Relaxed structures from a DFT study of interstitial H near the interface of orthorhombic Hf0.5Zr0.5O2(100) on amorphous SiO2

They can include metastable forms and reference structures, such as a clean host or a free molecule. Learned potentials proposed many of the starting structures, and made any amorphous part.

A periodic cell (HHf25O174Si37Zr25, net moment 1 μB), relaxed in HSE06:
262
Lattice="11.3069 0 0 0.0483 11.343 0 0 0 25.8547" pbc="T T T"
O 9.698 7.986 0.034
O 11.211 10.257 0.069
O 6.752 1.07 0.193
O 2.89 6.004 0.175
O 9.32 1.893 0.297
O 0.356 6.787 0.334
O 4.963 7.653 0.253
O 7.276 8.852 0.271
O 4.909 4.142 0.423
O 2.46 10.928 0.392
Zr 2.418 1.838 0.973
Zr 9.122 4.129 0.971
Hf 1.103 4.979 0.973
Hf 3.566 9.301 1.077
Zr 11.301 8.596 1.221
Zr 4.654 5.846 1.317
Zr 6.841 10.695 1.299
Hf 5.92 2.789 1.381
Hf 8.234 7.403 1.419
Hf 10.467 0.608 1.454
O 4.247 1.625 1.8
O 8.797 10.755 1.767
O 10.917 3.718 1.861
O 6.597 6.213 1.889
O 1.866 8.466 1.904
O 7.694 3.335 2.448
O 5.324 10.098 2.422
O 0.936 1.099 2.474
O 2.022 3.413 2.458
O 8.893 5.619 2.604
O 9.91 7.938 2.579
O 3.207 5.595 2.672
O 4.16 7.927 2.678
O 11.034 10.238 2.708
O 6.48 1.032 2.764
O 0.711 6.162 2.949
O 5.299 4.059 3.016
O 7.492 8.705 2.972
O 3.02 10.756 3.043
O 9.798 1.639 3.118
Zr 4.596 0.519 3.631
Zr 0.262 2.858 3.633
Zr 2.427 7.336 3.633
Zr 7.064 5.128 3.669
Zr 9.272 9.704 3.74
Hf 7.956 1.824 4.038
Hf 3.435 4.09 4.034
Hf 10.312 6.31 4.034
Hf 5.657 8.603 3.979
Hf 1.262 10.892 3.998
O 3.522 2.005 4.48
O 10.357 4.257 4.538
O 5.844 6.55 4.489
O 1.267 8.808 4.52
O 8.117 11.117 4.545
O 0.522 1.294 5.041
O 5.077 10.357 5.041
O 7.31 3.573 5.073
O 2.766 5.829 5.132
O 9.583 8.106 5.069
O 1.693 3.562 5.246
O 8.485 5.837 5.236
O 3.962 8.092 5.28
O 10.729 10.389 5.287
O 6.21 1.306 5.359
O 4.701 4.28 5.723
O 0.201 6.549 5.726
O 6.983 8.84 5.676
O 2.491 11.108 5.724
O 9.187 2.043 5.765
Zr 2.317 1.812 6.297
Zr 9.117 4.096 6.313
Zr 4.584 6.357 6.296
Zr 0.086 8.643 6.284
Zr 6.865 10.901 6.301
Hf 10.374 0.647 6.623
Hf 8.13 7.442 6.604
Hf 3.659 9.695 6.625
Hf 5.866 2.895 6.678
Hf 1.373 5.15 6.67
O 6.434 6.262 7.125
O 1.93 8.59 7.147
O 4.141 1.772 7.204
O 10.953 4.008 7.185
O 8.685 10.864 7.193
O 0.833 1.153 7.603
O 7.633 3.457 7.73
O 3.153 5.683 7.701
O 9.901 7.977 7.652
O 5.413 10.258 7.663
O 11.041 10.238 7.839
O 1.994 3.417 7.95
O 8.78 5.712 7.854
O 4.278 8.004 7.881
O 6.527 1.184 7.999
O 0.767 6.297 8.347
O 7.529 8.599 8.329
O 9.782 1.785 8.43
O 5.253 3.989 8.428
O 3.078 10.849 8.379
Zr 6.948 5.243 8.923
Zr 2.509 7.455 8.891
Zr 9.232 9.76 8.896
Zr 4.75 0.662 8.973
Zr 0.186 2.905 8.96
Hf 10.22 6.442 9.19
Hf 1.23 10.844 9.157
Hf 5.714 8.73 9.298
Hf 7.942 1.951 9.363
Hf 3.433 4.06 9.361
O 5.716 6.638 9.695
O 1.225 8.793 9.666
O 10.329 4.381 9.838
O 3.55 1.994 10.007
O 8.318 11.305 9.987
O 0.653 1.24 10.11
O 9.614 8.182 10.239
O 2.743 5.852 10.263
O 5.18 10.494 10.253
O 7.315 3.733 10.42
O 8.426 5.998 10.409
O 10.728 10.403 10.373
O 6.209 1.481 10.645
O 1.618 3.567 10.637
O 3.904 8.227 10.556
O 7.036 8.989 10.947
O 11.327 6.583 11.019
O 4.675 4.336 11.056
O 2.281 10.873 11.127
O 9.173 2.242 11.151
Zr 2.184 1.576 11.522
Zr 9.052 4.306 11.503
Zr 4.466 6.433 11.454
Zr 0.136 8.693 11.455
Hf 9.987 0.437 11.674
Zr 6.746 10.994 11.694
Hf 8.242 7.588 11.84
Hf 1.239 5.291 11.86
Hf 5.913 3.076 12.119
O 6.393 6.416 12.16
O 1.824 8.273 12.298
Hf 3.358 9.531 12.323
O 10.871 4.018 12.526
O 0.277 1.511 12.606
O 8.459 11.158 12.606
O 3.011 5.848 12.836
O 9.897 8.216 12.889
O 3.467 1.02 12.979
O 8.787 5.838 12.997
O 10.965 10.361 12.952
O 6.082 1.3 13.146
O 5.17 10.427 13.091
O 7.458 3.847 13.236
O 4.626 7.776 13.185
O 1.896 3.302 13.281
Si 0.285 2.893 13.419
O 7.298 8.325 13.531
O 4.534 3.447 13.578
Si 6.117 7.278 13.573
Si 4.79 0.538 13.792
O 0.808 5.877 13.778
Si 10.337 9.309 14.029
Si 7.819 5.192 14.151
O 2.714 9.886 14.188
Si 2.282 6.152 14.327
Si 3.168 3.536 14.391
O 6.496 6.063 14.618
O 0.309 8.754 14.826
O 11.04 2.69 14.873
O 9.207 9.619 15.143
O 2.9 4.916 15.176
O 2.533 7.469 15.202
Si 1.878 8.956 15.189
O 4.758 0.694 15.418
O 2.867 2.381 15.488
O 8.692 5.015 15.494
O 0.356 0.31 16.001
Si 11.059 1.784 16.208
Si 4.102 1.85 16.379
O 5.061 3.163 16.55
O 9.518 7.373 16.468
O 9.506 1.599 16.608
Si 9.218 8.961 16.64
Si 9.403 5.788 16.739
O 1.788 9.57 16.706
O 10.796 5.029 17.069
Si 0.551 10.508 17.163
O 0.538 2.653 17.319
O 7.491 3.078 17.348
O 7.795 9.163 17.442
O 10.457 9.696 17.402
Si 6.032 3.59 17.768
O 3.671 1.412 17.884
Si 8.7 2.178 17.877
Si 11.079 3.826 18.131
O 8.619 5.583 18.12
O 6.086 5.165 18.163
O 0.859 11.335 18.523
O 8.1 0.943 18.708
O 9.734 3.107 18.716
Si 7.081 8.926 18.908
Si 7.326 5.819 19.018
O 5.549 2.758 19.063
O 5.469 9.069 19.2
O 7.308 7.39 19.306
Si 4.243 1.857 19.354
O 0.657 4.338 19.351
O 1.283 6.898 19.705
O 7.795 9.963 19.92
Si 8.457 0.062 20.007
Si 0.322 10.942 19.996
O 4.695 0.542 20.148
O 0.571 9.368 20.075
O 10.076 11.231 20.129
O 3.289 2.666 20.4
O 7.454 5.071 20.436
Si 1.163 5.435 20.388
O 3.093 8.715 20.429
Si 1.557 8.23 20.585
Si 4.697 8.799 20.624
O 2.63 5.093 20.932
O 0.997 0.421 21.164
O 5.074 4.356 21.247
O 7.992 0.884 21.291
Si 3.561 3.902 21.447
O 5.208 7.457 21.375
Si 4.685 0.173 21.728
Si 6.581 4.619 21.714
O 0.192 5.526 21.686
O 5.061 9.948 21.709
O 1.068 7.945 22.107
O 7.228 3.26 22.272
O 3.265 0.43 22.393
Si 7.241 1.666 22.448
Si 1.692 0.643 22.588
O 5.749 1.063 22.552
O 6.51 5.774 22.849
Si 0.463 6.628 22.85
Si 5.48 7.026 22.914
O 3.344 3.662 23.039
H 9.224 9.643 23.106
O 1.38 2.116 23.181
O 4.108 6.682 23.676
O 10.415 6.77 23.709
O 1.24 10.91 23.702
O 8.082 1.409 23.81
O 6.185 8.221 23.773
O 1.632 6.228 23.873
Si 2.492 2.844 24.153
Si 2.846 6.947 24.686
O 3.3 1.739 24.989
O 2.687 8.473 25.186
Si 7.937 1.91 25.311
Si 10.205 6.447 25.299
Si 5.894 8.68 25.276
Si 1.15 11.095 25.288
O 1.865 3.579 25.512
O 10.693 4.805 25.556
O 7.451 3.41 25.673
O 5.225 10.104 25.661
O 0.596 1.216 25.807
O 8.656 5.901 25.848

A periodic cell (HHf25O174Si37Zr25, charge -1), relaxed in HSE06:
262
Lattice="11.3069 0 0 0.0483 11.343 0 0 0 25.8547" pbc="T T T"
O 9.703 7.958 0.048
O 11.229 10.222 0.073
O 6.442 1.159 0.151
O 2.886 5.991 0.16
O 4.953 7.635 0.238
O 0.358 6.757 0.327
O 7.264 8.819 0.308
O 9.337 1.899 0.392
O 4.928 4.173 0.386
O 2.475 10.919 0.388
Zr 9.103 4.048 0.91
Zr 2.427 1.819 0.965
Hf 1.093 4.955 0.97
Hf 3.603 9.306 1.078
Zr 6.891 10.786 1.149
Zr 11.324 8.561 1.225
Hf 5.951 2.819 1.334
Zr 4.653 5.844 1.314
Hf 8.247 7.372 1.433
Hf 10.467 0.564 1.456
O 4.236 1.654 1.818
O 10.92 3.705 1.861
O 6.596 6.193 1.88
O 1.895 8.453 1.902
O 8.79 10.708 1.882
O 5.406 10.089 2.365
O 0.944 1.073 2.462
O 7.703 3.348 2.471
O 2.024 3.395 2.458
O 8.898 5.614 2.61
O 9.943 7.919 2.585
O 6.523 1.039 2.723
O 3.194 5.584 2.66
O 4.184 7.919 2.674
O 11.061 10.202 2.714
O 0.718 6.156 2.947
O 5.294 4.083 3.013
O 3.059 10.728 3.024
O 9.818 1.612 3.137
O 7.543 8.563 3.062
Zr 4.645 0.511 3.577
Zr 0.26 2.841 3.615
Zr 2.444 7.324 3.622
Zr 7.077 5.124 3.654
Zr 9.27 9.685 3.737
Hf 7.968 1.817 4.024
Hf 3.448 4.068 4.011
Hf 10.314 6.297 4.021
Hf 5.688 8.598 3.952
Hf 1.288 10.871 3.979
O 3.54 1.975 4.476
O 10.367 4.241 4.542
O 5.844 6.538 4.499
O 1.288 8.793 4.521
O 8.126 11.107 4.567
O 0.541 1.271 5.03
O 5.096 10.35 5.018
O 7.319 3.564 5.078
O 2.782 5.811 5.125
O 9.603 8.081 5.086
O 1.704 3.543 5.243
O 8.492 5.823 5.241
O 6.215 1.301 5.337
O 3.972 8.083 5.272
O 10.742 10.371 5.283
O 4.704 4.262 5.723
O 0.218 6.532 5.725
O 6.984 8.832 5.701
O 2.498 11.084 5.72
O 9.199 2.033 5.77
Zr 2.335 1.792 6.272
Zr 9.129 4.084 6.301
Zr 4.6 6.346 6.272
Zr 0.099 8.625 6.269
Zr 6.877 10.894 6.284
Hf 10.389 0.63 6.603
Hf 8.144 7.431 6.593
Hf 3.678 9.679 6.603
Hf 5.88 2.886 6.66
Hf 1.388 5.133 6.654
O 6.444 6.248 7.127
O 1.946 8.577 7.146
O 4.155 1.758 7.198
O 10.966 3.996 7.185
O 8.695 10.854 7.198
O 0.842 1.143 7.592
O 7.644 3.447 7.732
O 3.164 5.671 7.697
O 9.913 7.968 7.657
O 5.421 10.249 7.655
O 11.056 10.224 7.83
O 2.009 3.401 7.945
O 8.793 5.7 7.852
O 4.292 7.993 7.876
O 6.541 1.172 7.989
O 0.779 6.284 8.345
O 7.543 8.584 8.341
O 9.794 1.772 8.432
O 5.265 3.977 8.426
O 3.09 10.84 8.373
Zr 0.197 2.894 8.943
Zr 6.957 5.236 8.91
Zr 2.519 7.444 8.873
Zr 9.246 9.75 8.882
Zr 4.758 0.652 8.954
Hf 1.242 10.834 9.139
Hf 10.231 6.435 9.179
Hf 7.952 1.944 9.349
Hf 3.443 4.056 9.342
Hf 5.723 8.723 9.284
O 5.723 6.63 9.694
O 1.237 8.783 9.663
O 10.339 4.372 9.834
O 3.564 1.986 10.003
O 8.331 11.298 9.991
O 0.67 1.228 10.098
O 9.624 8.174 10.24
O 5.195 10.488 10.243
O 2.753 5.844 10.259
O 7.323 3.725 10.416
O 8.434 5.993 10.402
O 10.739 10.396 10.362
O 6.22 1.474 10.638
O 1.627 3.559 10.629
O 3.912 8.223 10.557
O 0.031 6.576 11.014
O 7.039 8.981 10.953
O 9.18 2.236 11.146
O 4.683 4.329 11.051
O 2.293 10.862 11.121
Zr 4.476 6.426 11.444
Zr 0.144 8.686 11.442
Zr 2.194 1.568 11.505
Zr 9.063 4.299 11.488
Hf 9.988 0.429 11.657
Zr 6.756 10.987 11.682
Hf 1.25 5.282 11.846
Hf 8.251 7.581 11.829
Hf 5.922 3.068 12.101
O 6.403 6.407 12.156
O 1.828 8.268 12.301
Hf 3.363 9.521 12.312
O 10.879 4.014 12.517
O 0.282 1.504 12.594
O 8.467 11.152 12.604
O 3.018 5.844 12.83
O 9.903 8.211 12.883
O 10.975 10.357 12.939
O 3.469 1.015 12.974
O 8.795 5.83 12.987
O 6.087 1.293 13.139
O 5.173 10.42 13.082
O 7.463 3.837 13.229
O 4.635 7.765 13.184
O 1.902 3.298 13.27
Si 0.292 2.886 13.404
O 7.309 8.312 13.534
O 4.54 3.439 13.57
Si 6.125 7.269 13.567
Si 4.794 0.531 13.779
O 0.813 5.87 13.77
Si 10.342 9.311 14.014
Si 7.824 5.184 14.135
O 2.721 9.879 14.187
Si 2.285 6.148 14.318
Si 3.174 3.531 14.378
O 6.501 6.051 14.611
O 0.308 8.757 14.823
O 11.048 2.689 14.86
O 9.211 9.635 15.124
O 2.905 4.911 15.167
O 2.528 7.462 15.201
Si 1.878 8.954 15.183
O 4.758 0.685 15.407
O 2.864 2.376 15.475
O 8.701 5.014 15.478
O 0.36 0.316 15.999
Si 11.061 1.791 16.198
Si 4.1 1.842 16.363
O 5.059 3.157 16.523
O 9.499 7.387 16.453
O 9.507 1.607 16.594
Si 9.206 8.979 16.619
Si 9.4 5.8 16.72
O 1.782 9.571 16.702
O 10.795 5.048 17.057
Si 0.546 10.511 17.158
O 0.533 2.668 17.31
O 7.486 3.079 17.325
O 7.777 9.198 17.407
O 10.447 9.704 17.39
Si 6.026 3.594 17.739
O 3.673 1.413 17.872
Si 8.695 2.184 17.86
Si 11.07 3.842 18.117
O 6.075 5.175 18.109
O 8.611 5.589 18.095
O 0.845 11.341 18.519
O 8.099 0.949 18.691
O 9.724 3.121 18.696
Si 7.059 8.953 18.873
O 5.541 2.777 19.041
Si 7.304 5.839 18.97
O 7.281 7.411 19.235
O 5.45 9.095 19.187
Si 4.242 1.867 19.342
O 0.637 4.355 19.343
O 1.282 6.909 19.703
O 7.787 9.969 19.892
Si 8.441 0.073 20
Si 0.307 10.947 19.994
O 4.702 0.56 20.14
O 0.563 9.373 20.062
O 10.061 11.235 20.124
O 3.28 2.676 20.379
O 7.421 5.117 20.394
Si 1.139 5.449 20.388
O 3.087 8.728 20.436
Si 1.549 8.24 20.588
Si 4.693 8.819 20.622
O 2.596 5.09 20.938
O 0.978 0.419 21.166
O 5.04 4.399 21.205
O 7.953 0.882 21.274
Si 3.544 3.908 21.437
O 5.215 7.48 21.365
Si 4.687 0.195 21.725
Si 6.553 4.642 21.667
O 0.163 5.548 21.676
O 5.067 9.969 21.701
O 1.046 7.958 22.103
O 7.204 3.277 22.163
O 3.253 0.434 22.366
Si 7.232 1.701 22.438
O 5.734 1.095 22.548
Si 1.684 0.64 22.589
O 6.495 5.773 22.823
Si 0.45 6.637 22.852
Si 5.478 7.032 22.907
O 3.345 3.649 23.026
O 1.373 2.115 23.173
O 4.097 6.699 23.655
O 10.406 6.769 23.714
O 1.248 10.899 23.698
O 8.092 1.516 23.764
O 6.212 8.197 23.774
O 1.632 6.234 23.853
Si 2.491 2.833 24.148
Si 2.841 6.948 24.686
O 3.293 1.719 24.972
O 2.676 8.471 25.187
Si 10.193 6.419 25.302
Si 5.909 8.653 25.279
Si 1.159 11.072 25.29
Si 7.945 1.597 25.365
H 8.25 0.007 25.485
O 1.87 3.565 25.507
O 10.695 4.78 25.537
O 5.221 10.076 25.605
O 7.501 3.239 25.713
O 0.594 1.188 25.802
O 8.646 5.871 25.835

A periodic cell (HHf25O174Si37Zr25, charge -1), relaxed in HSE06:
262
Lattice="11.3069 0 0 0.0483 11.343 0 0 0 25.8547" pbc="T T T"
O 11.265 10.032 0.034
O 3.068 5.914 0.105
O 6.773 0.969 0.217
O 9.353 1.818 0.248
O 7.316 8.854 0.235
O 5.026 7.618 0.251
O 5.03 4.173 0.441
O 7.76 5.734 0.434
O 0.543 6.552 0.44
O 2.499 10.88 0.364
Zr 9.017 4.257 0.792
Zr 2.4 1.749 0.968
Zr 11.338 8.268 1.099
Hf 3.566 9.26 1.1
Hf 1.42 5.024 1.217
Zr 6.839 10.606 1.349
Hf 10.463 0.527 1.406
Hf 5.951 2.736 1.351
Zr 4.745 5.847 1.356
Hf 8.145 7.357 1.471
O 4.239 1.634 1.799
O 10.941 3.945 1.755
O 8.811 10.758 1.753
O 1.841 8.498 1.952
O 0.888 1.097 2.427
O 6.394 6.657 2.387
O 5.251 10.024 2.394
O 2.025 3.313 2.536
O 7.629 3.336 2.457
O 3.086 5.532 2.547
O 9.907 7.913 2.531
O 8.814 5.649 2.701
O 4.093 7.861 2.702
O 11.037 10.234 2.71
O 6.465 0.979 2.785
O 7.5 8.898 2.944
O 9.786 1.687 3.042
O 5.27 4.168 2.998
O 2.986 10.8 3.017
O 0.728 6.21 3.077
Zr 0.17 2.879 3.53
Zr 4.58 0.47 3.635
Zr 7.055 5.112 3.72
Zr 2.387 7.367 3.694
Zr 9.312 9.709 3.693
Hf 5.696 8.434 3.91
Hf 7.949 1.816 4.021
Hf 3.43 4.064 4.041
Hf 10.275 6.312 4.042
Hf 1.227 10.905 3.973
O 3.57 2.009 4.5
O 10.339 4.255 4.545
O 1.29 8.838 4.562
O 8.188 11.14 4.56
O 5.842 6.485 4.708
O 0.512 1.308 5.001
O 5.104 10.297 4.997
O 7.292 3.55 5.101
O 2.79 5.808 5.113
O 9.589 8.095 5.052
O 1.688 3.559 5.256
O 8.477 5.818 5.297
O 3.958 8.069 5.293
O 10.745 10.382 5.299
O 6.219 1.275 5.372
O 7.003 8.803 5.649
O 9.196 2.048 5.749
O 2.518 11.118 5.702
O 4.676 4.24 5.756
O 0.199 6.549 5.756
Zr 2.307 1.81 6.269
Zr 9.114 4.076 6.332
Zr 4.579 6.341 6.34
Zr 0.081 8.635 6.293
Zr 6.873 10.85 6.252
Hf 10.366 0.639 6.598
Hf 8.12 7.426 6.622
Hf 3.666 9.683 6.59
Hf 5.855 2.864 6.686
Hf 1.363 5.133 6.66
O 4.127 1.757 7.217
O 10.95 4.003 7.196
O 6.435 6.276 7.21
O 1.929 8.584 7.157
O 8.679 10.859 7.2
O 0.822 1.139 7.583
O 5.409 10.244 7.639
O 7.626 3.444 7.749
O 3.121 5.66 7.722
O 9.887 7.97 7.66
O 11.035 10.226 7.842
O 8.783 5.692 7.887
O 4.269 7.99 7.896
O 6.516 1.176 8.021
O 1.985 3.397 7.962
O 7.523 8.61 8.338
O 9.774 1.782 8.43
O 5.248 3.986 8.443
O 0.758 6.29 8.364
O 3.076 10.831 8.375
Zr 6.946 5.23 8.942
Zr 2.497 7.443 8.892
Zr 9.231 9.758 8.891
Zr 4.738 0.644 8.956
Zr 0.18 2.892 8.957
Hf 1.23 10.835 9.14
Hf 10.218 6.433 9.198
Hf 5.709 8.719 9.295
Hf 7.933 1.94 9.364
Hf 3.424 4.051 9.359
O 5.716 6.636 9.727
O 1.222 8.787 9.67
O 10.334 4.372 9.855
O 3.555 1.983 10.013
O 8.322 11.297 10.004
O 0.664 1.229 10.099
O 9.61 8.176 10.248
O 5.185 10.48 10.248
O 2.743 5.843 10.278
O 7.317 3.715 10.442
O 8.426 5.988 10.431
O 10.729 10.399 10.373
O 1.617 3.557 10.647
O 3.899 8.219 10.572
O 6.212 1.468 10.662
O 11.327 6.576 11.032
O 7.031 8.975 10.964
O 4.675 4.324 11.066
O 2.287 10.863 11.123
O 9.18 2.231 11.158
Zr 0.137 8.687 11.45
Zr 2.189 1.566 11.513
Zr 9.057 4.294 11.512
Zr 4.473 6.421 11.461
Hf 9.981 0.426 11.673
Zr 6.75 10.983 11.692
Hf 8.245 7.579 11.85
Hf 1.242 5.282 11.862
Hf 5.917 3.061 12.118
O 6.402 6.396 12.179
O 1.821 8.268 12.306
Hf 3.362 9.518 12.302
O 10.874 4.009 12.541
O 0.279 1.5 12.604
O 8.462 11.141 12.616
O 3.013 5.834 12.844
O 9.907 8.205 12.897
O 3.47 1.017 12.978
O 8.793 5.827 13.012
O 10.978 10.353 12.951
O 5.168 10.415 13.081
O 6.086 1.286 13.159
O 7.461 3.831 13.246
O 4.633 7.758 13.196
O 1.903 3.293 13.28
Si 0.295 2.88 13.418
O 4.543 3.44 13.587
Si 6.122 7.261 13.586
O 7.304 8.307 13.551
Si 4.789 0.522 13.787
O 0.811 5.869 13.788
Si 10.361 9.3 14.025
Si 7.819 5.176 14.155
O 2.735 9.878 14.182
Si 2.286 6.139 14.331
Si 3.174 3.527 14.389
O 6.501 6.048 14.635
O 0.332 8.753 14.831
O 11.072 2.676 14.881
O 9.24 9.611 15.149
O 2.901 4.903 15.183
O 2.549 7.455 15.204
Si 1.905 8.947 15.181
O 4.75 0.666 15.416
O 2.87 2.371 15.485
O 8.693 4.99 15.5
O 0.383 0.3 16.017
Si 11.087 1.775 16.216
Si 4.103 1.83 16.37
O 5.084 3.128 16.534
O 9.56 7.346 16.46
O 9.531 1.603 16.611
Si 9.276 8.937 16.633
Si 9.418 5.763 16.733
O 1.831 9.56 16.7
O 10.808 5.001 17.059
Si 0.597 10.492 17.169
O 0.564 2.637 17.336
O 7.5 3.045 17.387
O 7.863 9.141 17.438
O 10.51 9.668 17.406
Si 6.033 3.567 17.764
O 3.654 1.407 17.874
Si 8.728 2.159 17.891
Si 11.103 3.817 18.136
O 6.095 5.151 18.127
O 8.635 5.563 18.116
O 0.911 11.305 18.535
O 8.155 0.899 18.705
O 9.761 3.094 18.729
Si 7.173 8.908 18.905
Si 7.329 5.792 19.001
O 5.509 2.765 19.058
O 5.576 9.128 19.163
Si 4.207 1.857 19.35
O 0.687 4.364 19.336
O 7.331 7.362 19.301
O 1.406 6.92 19.604
O 7.921 9.909 19.929
Si 8.52 0.038 20.017
Si 0.378 10.918 20.012
O 4.667 0.545 20.14
O 0.594 9.335 20.09
O 3.19 8.822 20.219
O 10.142 11.255 20.158
Si 1.247 5.479 20.33
O 3.235 2.645 20.396
O 7.416 5.015 20.404
Si 1.703 8.254 20.479
Si 4.768 8.855 20.56
O 2.713 5.105 20.862
O 1.073 0.38 21.173
O 8.001 0.862 21.274
O 5.082 4.194 21.314
O 5.217 7.495 21.317
Si 3.532 3.867 21.46
O 0.29 5.628 21.627
Si 4.698 0.193 21.725
Si 6.583 4.564 21.713
O 5.105 9.973 21.685
O 1.447 7.936 22.037
O 7.314 3.251 22.29
O 3.301 0.438 22.436
Si 7.276 1.65 22.448
O 5.761 1.106 22.517
Si 1.719 0.596 22.625
O 6.473 5.774 22.776
Si 0.644 6.73 22.779
Si 5.483 7.053 22.86
O 3.213 3.679 23.038
O 1.34 2.048 23.228
O 10.599 7.179 23.484
O 4.111 6.72 23.605
O 6.192 8.23 23.738
O 1.289 10.805 23.684
O 8.084 1.296 23.798
O 1.671 6.19 23.87
H 8.278 6.584 23.9
Si 2.41 2.852 24.193
Si 9.559 6.53 24.574
Si 2.89 6.897 24.676
O 3.294 1.779 24.999
O 9.949 5.019 25.058
O 2.682 8.4 25.23
Si 7.96 1.788 25.311
Si 5.922 8.665 25.259
Si 1.162 10.934 25.279
O 7.412 3.269 25.619
O 1.774 3.556 25.567
O 5.221 10.065 25.656
O 0.587 1.058 25.766
O 9.591 7.606 25.833
